Relaxed structures from a DFT study of CO2 adsorbed on Ir(111) precovered with 5.8 O per nm²

They can include metastable forms and reference structures, such as a clean host or a free molecule. Learned potentials proposed many of the starting structures, and made any amorphous part.

A slab (CIr96O8), relaxed in rev-vdW-DF2 with the first 64 atoms held:
105
Lattice="10.9144 0 0 -5.4572 9.4522 0 0 0 27.5" pbc="T T F"
Ir 1.364 0.788 6
Ir 4.093 0.788 6
Ir 6.822 0.788 6
Ir 9.55 0.788 6
Ir 0 3.151 6
Ir 2.729 3.151 6
Ir 5.457 3.151 6
Ir 8.186 3.151 6
Ir -1.364 5.514 6
Ir 1.364 5.514 6
Ir 4.093 5.514 6
Ir 6.822 5.514 6
Ir -2.729 7.877 6
Ir 0 7.877 6
Ir 2.729 7.877 6
Ir 5.457 7.877 6
Ir 0 0 8.228
Ir 2.729 0 8.228
Ir 5.457 0 8.228
Ir 8.186 0 8.228
Ir -1.364 2.363 8.228
Ir 1.364 2.363 8.228
Ir 4.093 2.363 8.228
Ir 6.822 2.363 8.228
Ir -2.729 4.726 8.228
Ir 0 4.726 8.228
Ir 2.729 4.726 8.228
Ir 5.457 4.726 8.228
Ir -4.093 7.089 8.228
Ir -1.364 7.089 8.228
Ir 1.364 7.089 8.228
Ir 4.093 7.089 8.228
Ir 0 1.575 10.456
Ir 2.729 1.575 10.456
Ir 5.457 1.575 10.456
Ir 8.186 1.575 10.456
Ir -1.364 3.938 10.456
Ir 1.364 3.938 10.456
Ir 4.093 3.938 10.456
Ir 6.822 3.938 10.456
Ir -2.729 6.301 10.456
Ir 0 6.301 10.456
Ir 2.729 6.301 10.456
Ir 5.457 6.301 10.456
Ir -4.093 8.665 10.456
Ir -1.364 8.665 10.456
Ir 1.364 8.665 10.456
Ir 4.093 8.665 10.456
Ir 1.364 0.788 12.684
Ir 4.093 0.788 12.684
Ir 6.822 0.788 12.684
Ir 9.55 0.788 12.684
Ir 0 3.151 12.684
Ir 2.729 3.151 12.684
Ir 5.457 3.151 12.684
Ir 8.186 3.151 12.684
Ir -1.364 5.514 12.684
Ir 1.364 5.514 12.684
Ir 4.093 5.514 12.684
Ir 6.822 5.514 12.684
Ir -2.729 7.877 12.684
Ir 0 7.877 12.684
Ir 2.729 7.877 12.684
Ir 5.457 7.877 12.684
Ir 1.378 2.367 14.912
Ir 4.098 2.361 14.874
Ir 6.811 2.366 14.928
Ir 9.55 2.36 14.875
Ir -2.725 4.731 14.872
Ir -0.016 4.73 14.921
Ir 2.731 4.729 14.875
Ir 5.474 4.734 14.943
Ir -4.087 7.089 14.873
Ir 1.365 7.093 14.874
Ir 4.093 7.071 14.926
Ir -2.731 9.429 14.92
Ir 0.004 9.448 14.873
Ir 2.73 9.448 14.921
Ir 5.456 9.448 14.874
Ir -1.353 7.092 14.956
Ir 8.198 1.505 17.124
Ir 0.035 1.583 17.057
Ir 2.691 1.587 17.12
Ir 5.435 1.578 17.118
Ir -1.353 3.894 17.124
Ir 1.374 3.875 17.118
Ir 4.088 3.924 17.077
Ir -2.715 6.298 17.143
Ir 2.731 6.263 17.119
Ir -4.117 8.679 17.128
Ir 1.43 8.689 17.147
Ir 4.05 8.684 17.128
Ir 6.778 3.873 17.207
Ir -0.055 6.213 17.207
Ir 5.395 6.276 17.209
Ir -1.454 8.642 17.209
O 4.061 0.854 18.449
O 8.239 3.066 18.436
O 1.414 5.434 18.448
O 6.861 5.525 18.433
O 0.068 7.904 18.385
O 5.422 7.949 18.442
O 3.996 3.874 19.925
C 3.06 3.336 20.388
O 2.132 2.803 20.85

A slab (CIr96O8), relaxed in rev-vdW-DF2 with the first 64 atoms held:
105
Lattice="10.9144 0 0 -5.4572 9.4522 0 0 0 27.5" pbc="T T F"
Ir 1.364 0.788 6
Ir 4.093 0.788 6
Ir 6.822 0.788 6
Ir 9.55 0.788 6
Ir 0 3.151 6
Ir 2.729 3.151 6
Ir 5.457 3.151 6
Ir 8.186 3.151 6
Ir -1.364 5.514 6
Ir 1.364 5.514 6
Ir 4.093 5.514 6
Ir 6.822 5.514 6
Ir -2.729 7.877 6
Ir 0 7.877 6
Ir 2.729 7.877 6
Ir 5.457 7.877 6
Ir 0 0 8.228
Ir 2.729 0 8.228
Ir 5.457 0 8.228
Ir 8.186 0 8.228
Ir -1.364 2.363 8.228
Ir 1.364 2.363 8.228
Ir 4.093 2.363 8.228
Ir 6.822 2.363 8.228
Ir -2.729 4.726 8.228
Ir 0 4.726 8.228
Ir 2.729 4.726 8.228
Ir 5.457 4.726 8.228
Ir -4.093 7.089 8.228
Ir -1.364 7.089 8.228
Ir 1.364 7.089 8.228
Ir 4.093 7.089 8.228
Ir 0 1.575 10.456
Ir 2.729 1.575 10.456
Ir 5.457 1.575 10.456
Ir 8.186 1.575 10.456
Ir -1.364 3.938 10.456
Ir 1.364 3.938 10.456
Ir 4.093 3.938 10.456
Ir 6.822 3.938 10.456
Ir -2.729 6.301 10.456
Ir 0 6.301 10.456
Ir 2.729 6.301 10.456
Ir 5.457 6.301 10.456
Ir -4.093 8.665 10.456
Ir -1.364 8.665 10.456
Ir 1.364 8.665 10.456
Ir 4.093 8.665 10.456
Ir 1.364 0.788 12.684
Ir 4.093 0.788 12.684
Ir 6.822 0.788 12.684
Ir 9.55 0.788 12.684
Ir 0 3.151 12.684
Ir 2.729 3.151 12.684
Ir 5.457 3.151 12.684
Ir 8.186 3.151 12.684
Ir -1.364 5.514 12.684
Ir 1.364 5.514 12.684
Ir 4.093 5.514 12.684
Ir 6.822 5.514 12.684
Ir -2.729 7.877 12.684
Ir 0 7.877 12.684
Ir 2.729 7.877 12.684
Ir 5.457 7.877 12.684
Ir 0.001 0.003 14.874
Ir 5.463 -0.001 14.873
Ir 6.819 2.341 14.924
Ir -1.361 2.359 14.874
Ir 1.365 2.358 14.921
Ir 4.092 2.359 14.874
Ir -2.724 4.723 14.871
Ir -0.012 4.729 14.925
Ir 2.728 4.723 14.876
Ir 5.468 4.729 14.916
Ir -4.091 7.091 14.873
Ir -1.345 7.098 14.943
Ir 1.367 7.095 14.872
Ir 4.078 7.092 14.924
Ir -2.728 9.433 14.923
Ir 8.196 0.003 14.952
Ir 0.064 1.598 17.148
Ir 2.685 1.591 17.121
Ir 5.433 1.588 17.124
Ir -1.387 3.941 17.121
Ir 1.373 3.869 17.116
Ir 4.129 3.947 17.062
Ir 6.788 3.955 17.126
Ir 5.473 6.239 17.123
Ir -2.735 6.286 17.07
Ir 2.738 6.259 17.121
Ir -4.09 8.624 17.122
Ir 1.378 8.661 17.141
Ir 8.098 1.548 17.209
Ir -0.047 6.233 17.212
Ir -1.43 8.637 17.215
Ir 4.035 8.58 17.207
O 9.619 0.816 18.389
O 4.056 0.865 18.447
O 8.155 3.209 18.444
O 1.421 5.425 18.441
O 5.501 7.802 18.442
O 0.043 7.89 18.433
O 3.922 3.835 20.017
C 2.955 3.305 20.42
O 1.995 2.779 20.821

A slab (CIr96O8), relaxed in rev-vdW-DF2 with the first 64 atoms held:
105
Lattice="10.9144 0 0 -5.4572 9.4522 0 0 0 27.5" pbc="T T F"
Ir 1.364 0.788 6
Ir 4.093 0.788 6
Ir 6.822 0.788 6
Ir 9.55 0.788 6
Ir 0 3.151 6
Ir 2.729 3.151 6
Ir 5.457 3.151 6
Ir 8.186 3.151 6
Ir -1.364 5.514 6
Ir 1.364 5.514 6
Ir 4.093 5.514 6
Ir 6.822 5.514 6
Ir -2.729 7.877 6
Ir 0 7.877 6
Ir 2.729 7.877 6
Ir 5.457 7.877 6
Ir 0 0 8.228
Ir 2.729 0 8.228
Ir 5.457 0 8.228
Ir 8.186 0 8.228
Ir -1.364 2.363 8.228
Ir 1.364 2.363 8.228
Ir 4.093 2.363 8.228
Ir 6.822 2.363 8.228
Ir -2.729 4.726 8.228
Ir 0 4.726 8.228
Ir 2.729 4.726 8.228
Ir 5.457 4.726 8.228
Ir -4.093 7.089 8.228
Ir -1.364 7.089 8.228
Ir 1.364 7.089 8.228
Ir 4.093 7.089 8.228
Ir 0 1.575 10.456
Ir 2.729 1.575 10.456
Ir 5.457 1.575 10.456
Ir 8.186 1.575 10.456
Ir -1.364 3.938 10.456
Ir 1.364 3.938 10.456
Ir 4.093 3.938 10.456
Ir 6.822 3.938 10.456
Ir -2.729 6.301 10.456
Ir 0 6.301 10.456
Ir 2.729 6.301 10.456
Ir 5.457 6.301 10.456
Ir -4.093 8.665 10.456
Ir -1.364 8.665 10.456
Ir 1.364 8.665 10.456
Ir 4.093 8.665 10.456
Ir 1.364 0.788 12.684
Ir 4.093 0.788 12.684
Ir 6.822 0.788 12.684
Ir 9.55 0.788 12.684
Ir 0 3.151 12.684
Ir 2.729 3.151 12.684
Ir 5.457 3.151 12.684
Ir 8.186 3.151 12.684
Ir -1.364 5.514 12.684
Ir 1.364 5.514 12.684
Ir 4.093 5.514 12.684
Ir 6.822 5.514 12.684
Ir -2.729 7.877 12.684
Ir 0 7.877 12.684
Ir 2.729 7.877 12.684
Ir 5.457 7.877 12.684
Ir 5.459 0.001 14.867
Ir 8.181 0.008 14.921
Ir -1.355 2.371 14.873
Ir 1.35 2.367 14.924
Ir 4.091 2.379 14.905
Ir 6.838 2.359 14.903
Ir -2.722 4.725 14.87
Ir 0.003 4.73 14.948
Ir 2.725 4.727 14.87
Ir 5.464 4.706 14.909
Ir -1.359 7.073 14.906
Ir 1.381 7.08 14.906
Ir 4.086 7.097 14.921
Ir 6.823 7.069 14.92
Ir -5.44 9.443 14.903
Ir -2.725 9.447 14.921
Ir 2.743 1.527 17.102
Ir 0.005 1.555 17.125
Ir 5.464 1.576 17.072
Ir 6.843 3.938 17.108
Ir -1.387 3.978 17.132
Ir 5.453 6.294 17.068
Ir -4.067 8.648 17.102
Ir -1.343 8.715 17.088
Ir 1.353 8.689 17.122
Ir 4.097 8.669 17.097
Ir 8.137 1.538 17.227
Ir 1.287 3.863 17.21
Ir 4.16 3.9 17.212
Ir -2.768 6.33 17.168
Ir -0.07 6.295 17.197
Ir 2.767 6.347 17.201
O 2.728 3.046 18.438
O 1.356 5.506 18.423
O -0.027 7.949 18.444
O 9.614 0.743 18.455
O 8.186 3.211 18.453
O 4.198 5.544 18.474
C -3.163 7.036 19.118
O -3.799 8.172 19.117
O -2.774 6.352 20.029

A slab (CIr96O8), relaxed in rev-vdW-DF2 with the first 64 atoms held:
105
Lattice="10.9144 0 0 -5.4572 9.4522 0 0 0 27.5" pbc="T T F"
Ir 1.364 0.788 6
Ir 4.093 0.788 6
Ir 6.822 0.788 6
Ir 9.55 0.788 6
Ir 0 3.151 6
Ir 2.729 3.151 6
Ir 5.457 3.151 6
Ir 8.186 3.151 6
Ir -1.364 5.514 6
Ir 1.364 5.514 6
Ir 4.093 5.514 6
Ir 6.822 5.514 6
Ir -2.729 7.877 6
Ir 0 7.877 6
Ir 2.729 7.877 6
Ir 5.457 7.877 6
Ir 0 0 8.228
Ir 2.729 0 8.228
Ir 5.457 0 8.228
Ir 8.186 0 8.228
Ir -1.364 2.363 8.228
Ir 1.364 2.363 8.228
Ir 4.093 2.363 8.228
Ir 6.822 2.363 8.228
Ir -2.729 4.726 8.228
Ir 0 4.726 8.228
Ir 2.729 4.726 8.228
Ir 5.457 4.726 8.228
Ir -4.093 7.089 8.228
Ir -1.364 7.089 8.228
Ir 1.364 7.089 8.228
Ir 4.093 7.089 8.228
Ir 0 1.575 10.456
Ir 2.729 1.575 10.456
Ir 5.457 1.575 10.456
Ir 8.186 1.575 10.456
Ir -1.364 3.938 10.456
Ir 1.364 3.938 10.456
Ir 4.093 3.938 10.456
Ir 6.822 3.938 10.456
Ir -2.729 6.301 10.456
Ir 0 6.301 10.456
Ir 2.729 6.301 10.456
Ir 5.457 6.301 10.456
Ir -4.093 8.665 10.456
Ir -1.364 8.665 10.456
Ir 1.364 8.665 10.456
Ir 4.093 8.665 10.456
Ir 1.364 0.788 12.684
Ir 4.093 0.788 12.684
Ir 6.822 0.788 12.684
Ir 9.55 0.788 12.684
Ir 0 3.151 12.684
Ir 2.729 3.151 12.684
Ir 5.457 3.151 12.684
Ir 8.186 3.151 12.684
Ir -1.364 5.514 12.684
Ir 1.364 5.514 12.684
Ir 4.093 5.514 12.684
Ir 6.822 5.514 12.684
Ir -2.729 7.877 12.684
Ir 0 7.877 12.684
Ir 2.729 7.877 12.684
Ir 5.457 7.877 12.684
Ir 5.471 0.004 14.912
Ir 10.904 0.003 14.928
Ir -1.347 2.371 14.943
Ir 1.368 2.368 14.872
Ir 4.077 2.367 14.921
Ir 6.824 2.365 14.875
Ir 0.006 4.726 14.873
Ir 5.458 4.73 14.874
Ir 8.186 4.708 14.926
Ir -4.091 7.085 14.922
Ir -1.366 7.085 14.874
Ir 1.362 7.066 14.92
Ir 4.097 7.085 14.873
Ir -2.729 9.449 14.875
Ir 2.734 9.45 14.873
Ir 2.74 4.729 14.956
Ir 2.74 1.531 17.124
Ir 5.467 1.512 17.118
Ir 8.18 1.561 17.077
Ir 1.378 3.934 17.143
Ir 6.824 3.9 17.119
Ir -2.771 6.321 17.128
Ir -0.024 6.316 17.128
Ir 5.523 6.326 17.147
Ir -4.08 8.594 17.124
Ir -1.329 8.672 17.057
Ir 1.326 8.676 17.12
Ir 4.071 8.667 17.118
Ir -0.044 1.51 17.208
Ir -1.427 3.912 17.209
Ir 4.038 3.85 17.207
Ir 2.639 6.278 17.209
O 1.418 0.703 18.436
O 5.507 3.071 18.448
O 0.04 3.162 18.433
O 4.162 5.541 18.385
O -1.4 5.586 18.442
O 2.696 7.942 18.449
O 8.074 1.5 19.949
C 7.132 0.964 20.401
O 6.198 0.432 20.852

A slab (CIr96O8), relaxed in rev-vdW-DF2 with the first 64 atoms held:
105
Lattice="10.9144 0 0 -5.4572 9.4522 0 0 0 27.5" pbc="T T F"
Ir 1.364 0.788 6
Ir 4.093 0.788 6
Ir 6.822 0.788 6
Ir 9.55 0.788 6
Ir 0 3.151 6
Ir 2.729 3.151 6
Ir 5.457 3.151 6
Ir 8.186 3.151 6
Ir -1.364 5.514 6
Ir 1.364 5.514 6
Ir 4.093 5.514 6
Ir 6.822 5.514 6
Ir -2.729 7.877 6
Ir 0 7.877 6
Ir 2.729 7.877 6
Ir 5.457 7.877 6
Ir 0 0 8.228
Ir 2.729 0 8.228
Ir 5.457 0 8.228
Ir 8.186 0 8.228
Ir -1.364 2.363 8.228
Ir 1.364 2.363 8.228
Ir 4.093 2.363 8.228
Ir 6.822 2.363 8.228
Ir -2.729 4.726 8.228
Ir 0 4.726 8.228
Ir 2.729 4.726 8.228
Ir 5.457 4.726 8.228
Ir -4.093 7.089 8.228
Ir -1.364 7.089 8.228
Ir 1.364 7.089 8.228
Ir 4.093 7.089 8.228
Ir 0 1.575 10.456
Ir 2.729 1.575 10.456
Ir 5.457 1.575 10.456
Ir 8.186 1.575 10.456
Ir -1.364 3.938 10.456
Ir 1.364 3.938 10.456
Ir 4.093 3.938 10.456
Ir 6.822 3.938 10.456
Ir -2.729 6.301 10.456
Ir 0 6.301 10.456
Ir 2.729 6.301 10.456
Ir 5.457 6.301 10.456
Ir -4.093 8.665 10.456
Ir -1.364 8.665 10.456
Ir 1.364 8.665 10.456
Ir 4.093 8.665 10.456
Ir 1.364 0.788 12.684
Ir 4.093 0.788 12.684
Ir 6.822 0.788 12.684
Ir 9.55 0.788 12.684
Ir 0 3.151 12.684
Ir 2.729 3.151 12.684
Ir 5.457 3.151 12.684
Ir 8.186 3.151 12.684
Ir -1.364 5.514 12.684
Ir 1.364 5.514 12.684
Ir 4.093 5.514 12.684
Ir 6.822 5.514 12.684
Ir -2.729 7.877 12.684
Ir 0 7.877 12.684
Ir 2.729 7.877 12.684
Ir 5.457 7.877 12.684
Ir 0.006 -0.001 14.867
Ir 2.712 0.008 14.93
Ir 9.55 2.347 14.926
Ir 1.376 2.366 14.927
Ir 4.109 2.354 14.905
Ir 6.815 2.369 14.919
Ir -2.711 4.717 14.904
Ir 0.008 4.709 14.914
Ir 2.732 4.729 14.867
Ir 5.45 4.735 14.923
Ir -4.085 7.092 14.873
Ir -1.363 7.085 14.915
Ir 1.363 7.109 14.905
Ir 4.094 7.073 14.92
Ir -0.004 9.449 14.87
Ir 2.747 9.44 14.887
Ir 8.182 1.555 17.081
Ir -1.364 3.909 17.112
Ir 6.823 3.941 17.097
Ir 4.117 3.951 17.138
Ir -2.668 6.307 17.147
Ir 2.713 6.335 17.128
Ir -0.036 6.354 17.129
Ir -1.395 8.579 17.13
Ir -4.118 8.692 17.124
Ir 1.391 8.67 17.113
Ir 4.107 8.656 17.102
Ir 2.667 1.544 17.198
Ir -0.05 1.603 17.174
Ir 5.496 1.607 17.197
Ir 1.376 3.934 17.157
Ir 5.395 6.272 17.22
O 4.087 0.688 18.405
O 2.782 3.176 18.447
O 6.904 5.498 18.424
O 1.323 5.582 18.422
O 6.902 0.75 18.466
O 5.45 7.939 18.454
C -0.465 2.302 19.131
O -1.11 3.431 19.129
O -0.071 1.615 20.038
